Relaxed surfaces of SeCa (P63/mmc)

Miller indices refer to the conventional cell with roughly a = 4.1 Å, c = 14.5 Å. A slab's termination, or an adsorbate's site, needn't be the most stable one. Unless it was free, the lattice is the bulk crystal's, which may come from another functional.

A (10-10) slab (12 Ca and 12 Se atoms), relaxed in r2SCAN:
24
Lattice="4.1426 0 0 0 14.1798 0 0 0 26.9787" pbc="T T F"
Ca 2.071 10.635 8.053
Se 0 8.772 8.702
Se 0 12.497 8.702
Ca 2.071 7.145 10.048
Ca 2.071 14.124 10.048
Se 0 1.657 11.054
Se 0 5.433 11.054
Ca 0 10.635 11.271
Ca 2.071 3.545 12.016
Se 2.071 8.854 12.364
Se 2.071 12.416 12.364
Ca 0 0 13.489
Ca 0 7.09 13.489
Se 2.071 1.764 14.615
Se 2.071 5.326 14.615
Ca 2.071 10.635 14.963
Ca 0 3.545 15.707
Se 0 8.746 15.924
Se 0 12.523 15.924
Ca 2.071 0.056 16.93
Ca 2.071 7.034 16.93
Se 0 1.683 18.276
Se 0 5.407 18.276
Ca 2.071 3.545 18.925

A (11-28) slab (32 Ca and 32 Se atoms), relaxed in r2SCAN:
64
Lattice="7.1752 0 0 0 21.8093 0 0 0 24.5104" pbc="T T F"
Se 1.051 4.327 7.481
Se 1.132 9.819 7.506
Se 6.124 15.232 7.481
Se 6.044 20.723 7.506
Ca 7.055 1.668 7.694
Ca 2.067 7.112 7.733
Ca 0.12 12.572 7.694
Ca 5.108 18.017 7.733
Se 4.642 7.924 8.77
Se 2.533 18.829 8.77
Se 4.74 2.611 8.887
Se 2.435 13.515 8.887
Ca 3.421 10.729 8.972
Ca 3.754 21.633 8.972
Ca 5.992 5.318 9.053
Ca 1.184 16.222 9.053
Se 1.286 1.019 10.101
Ca 2.383 3.821 10.126
Ca 7.071 9.243 10.109
Se 5.889 11.924 10.101
Ca 4.792 14.726 10.126
Ca 0.105 20.147 10.109
Se 1.127 6.585 10.363
Se 6.048 17.49 10.363
Ca 3.598 7.621 11.529
Ca 3.577 18.525 11.529
Ca 5.993 2.188 11.6
Se 2.341 10.339 11.6
Ca 1.182 13.092 11.6
Se 4.834 21.244 11.6
Se 4.791 4.914 11.703
Se 2.385 15.819 11.703
Se 5.972 8.803 12.807
Se 1.203 19.708 12.807
Ca 2.406 0.625 12.911
Se 1.247 3.378 12.91
Ca 4.77 11.53 12.911
Se 5.929 14.283 12.91
Ca 7.165 6.097 12.982
Ca 0.011 17.001 12.982
Se 2.461 7.132 14.147
Se 4.715 18.037 14.147
Se 4.874 1.794 14.409
Ca 3.692 4.475 14.402
Ca 1.204 9.896 14.384
Se 2.301 12.698 14.409
Ca 3.483 15.379 14.402
Ca 5.971 20.801 14.384
Ca 0.166 2.988 15.538
Ca 4.771 8.399 15.457
Ca 7.009 13.893 15.538
Ca 2.404 19.304 15.457
Se 1.152 0.202 15.623
Se 6.023 11.107 15.623
Se 6.121 5.793 15.74
Se 1.055 16.698 15.74
Ca 3.468 1.145 16.816
Ca 1.52 6.605 16.777
Ca 3.708 12.05 16.816
Ca 5.655 17.51 16.777
Se 2.456 3.898 17.004
Se 2.537 9.39 17.029
Se 4.719 14.803 17.004
Se 4.639 20.295 17.029

A (10-13) slab (32 Ca and 32 Se atoms), relaxed in r2SCAN:
64
Lattice="8.2852 0 0 2.0713 17.8018 0 0 0 26.4506" pbc="T T F"
Ca 2.07 17.423 7.784
Se 2.071 14.799 8.349
Se 6.214 14.632 8.351
Se 8.285 5.665 8.746
Se 4.143 5.667 8.753
Ca 2.07 3.747 8.967
Ca 6.215 3.749 8.972
Ca 6.213 7.899 9.05
Se 4.129 9.878 9.002
Se 8.298 9.877 9.002
Ca 2.072 7.888 9.063
Se 2.039 0.876 9.216
Se 6.247 0.879 9.218
Ca 2.071 12.081 9.292
Ca 6.214 12.057 9.296
Ca 4.25 15.488 10.149
Ca 8.178 15.487 10.15
Se 4.123 12.732 11.313
Se 8.305 12.732 11.314
Ca 4.143 1.314 11.379
Ca 8.285 1.337 11.421
Se 2.081 3.543 11.758
Se 6.205 3.547 11.763
Ca 4.141 5.676 11.801
Ca 8.287 5.672 11.798
Se 2.07 7.727 11.943
Se 6.215 7.725 11.922
Ca 4.147 9.925 12.127
Ca 8.28 9.925 12.127
Se 2.072 16.33 12.234
Se 6.214 16.338 12.252
Ca 6.214 13.437 13.227
Ca 2.071 13.491 13.223
Se 2.071 10.589 14.198
Se 6.214 10.597 14.217
Ca 4.138 17.002 14.324
Ca 8.29 17.002 14.324
Se 4.144 1.399 14.507
Se 8.284 1.401 14.529
Ca 2.073 3.449 14.65
Ca 6.212 3.453 14.653
Se 4.133 5.582 14.693
Se 8.295 5.579 14.687
Ca 6.214 7.788 15.03
Ca 2.071 7.812 15.071
Se 4.162 14.195 15.137
Se 8.266 14.195 15.137
Ca 4.035 11.44 16.301
Ca 8.393 11.441 16.3
Se 4.175 8.25 17.235
Se 8.252 8.247 17.233
Ca 6.214 14.846 17.159
Ca 2.071 14.87 17.154
Ca 4.142 1.238 17.387
Ca 8.286 1.227 17.401
Se 4.156 17.049 17.449
Se 8.272 17.05 17.449
Ca 4.144 5.379 17.483
Ca 8.284 5.376 17.479
Se 2.071 3.459 17.697
Se 6.214 3.461 17.705
Se 6.214 12.128 18.102
Se 2.071 12.296 18.099
Ca 6.215 9.504 18.667

A (20-21) slab (24 Ca and 24 Se atoms), relaxed in r2SCAN with the first 22 atoms held:
48
Lattice="4.1426 0 0 2.0713 28.5855 0 0 0 28.1394" pbc="T T F"
Ca 2.071 16.834 11.731
Se 2.071 0.666 12.097
Se 2.071 22.068 12.393
Ca 4.143 13.167 12.473
Se 2.071 4.266 12.552
Se 2.071 25.668 12.849
Ca 2.071 9.5 13.214
Ca 4.143 20.201 13.363
Ca 4.143 2.316 13.511
Se 2.071 14.734 13.876
Se 4.143 7.55 14.173
Se 2.071 18.334 14.332
Ca 4.143 27.235 14.252
Se 4.143 11.15 14.628
Ca 2.071 23.568 14.994
Ca 2.071 5.683 15.142
Ca 4.143 16.384 15.291
Se 4.143 0.216 15.656
Ca 2.071 12.717 16.032
Se 4.143 21.618 15.953
Se 4.143 3.816 16.111
Se 4.143 25.218 16.408
Se 4.143 11.932 7.832
Ca 2.071 24.422 8.363
Se 4.143 22.492 8.815
Ca 2.071 13.443 9.014
Se 4.143 26.197 9.295
Ca 4.143 10.005 9.765
Ca 2.071 20.61 9.912
Se 4.143 15.152 10.467
Se 2.071 7.938 10.649
Se 4.143 18.871 10.819
Ca 2.071 27.699 10.812
Se 2.071 11.544 11.311
Ca 4.143 23.99 11.504
Ca 4.143 6.139 11.587
Ca 4.143 8.837 16.576
Ca 2.071 19.795 16.765
Ca 2.071 1.847 16.938
Se 4.143 14.11 17.605
Ca 2.071 26.75 17.656
Se 2.071 7.279 17.809
Se 4.143 17.896 17.957
Ca 2.071 15.975 18.402
Ca 4.143 5.266 18.573
Se 4.143 28.336 19.216
Se 2.071 3.503 19.685
Ca 4.143 1.515 20.069
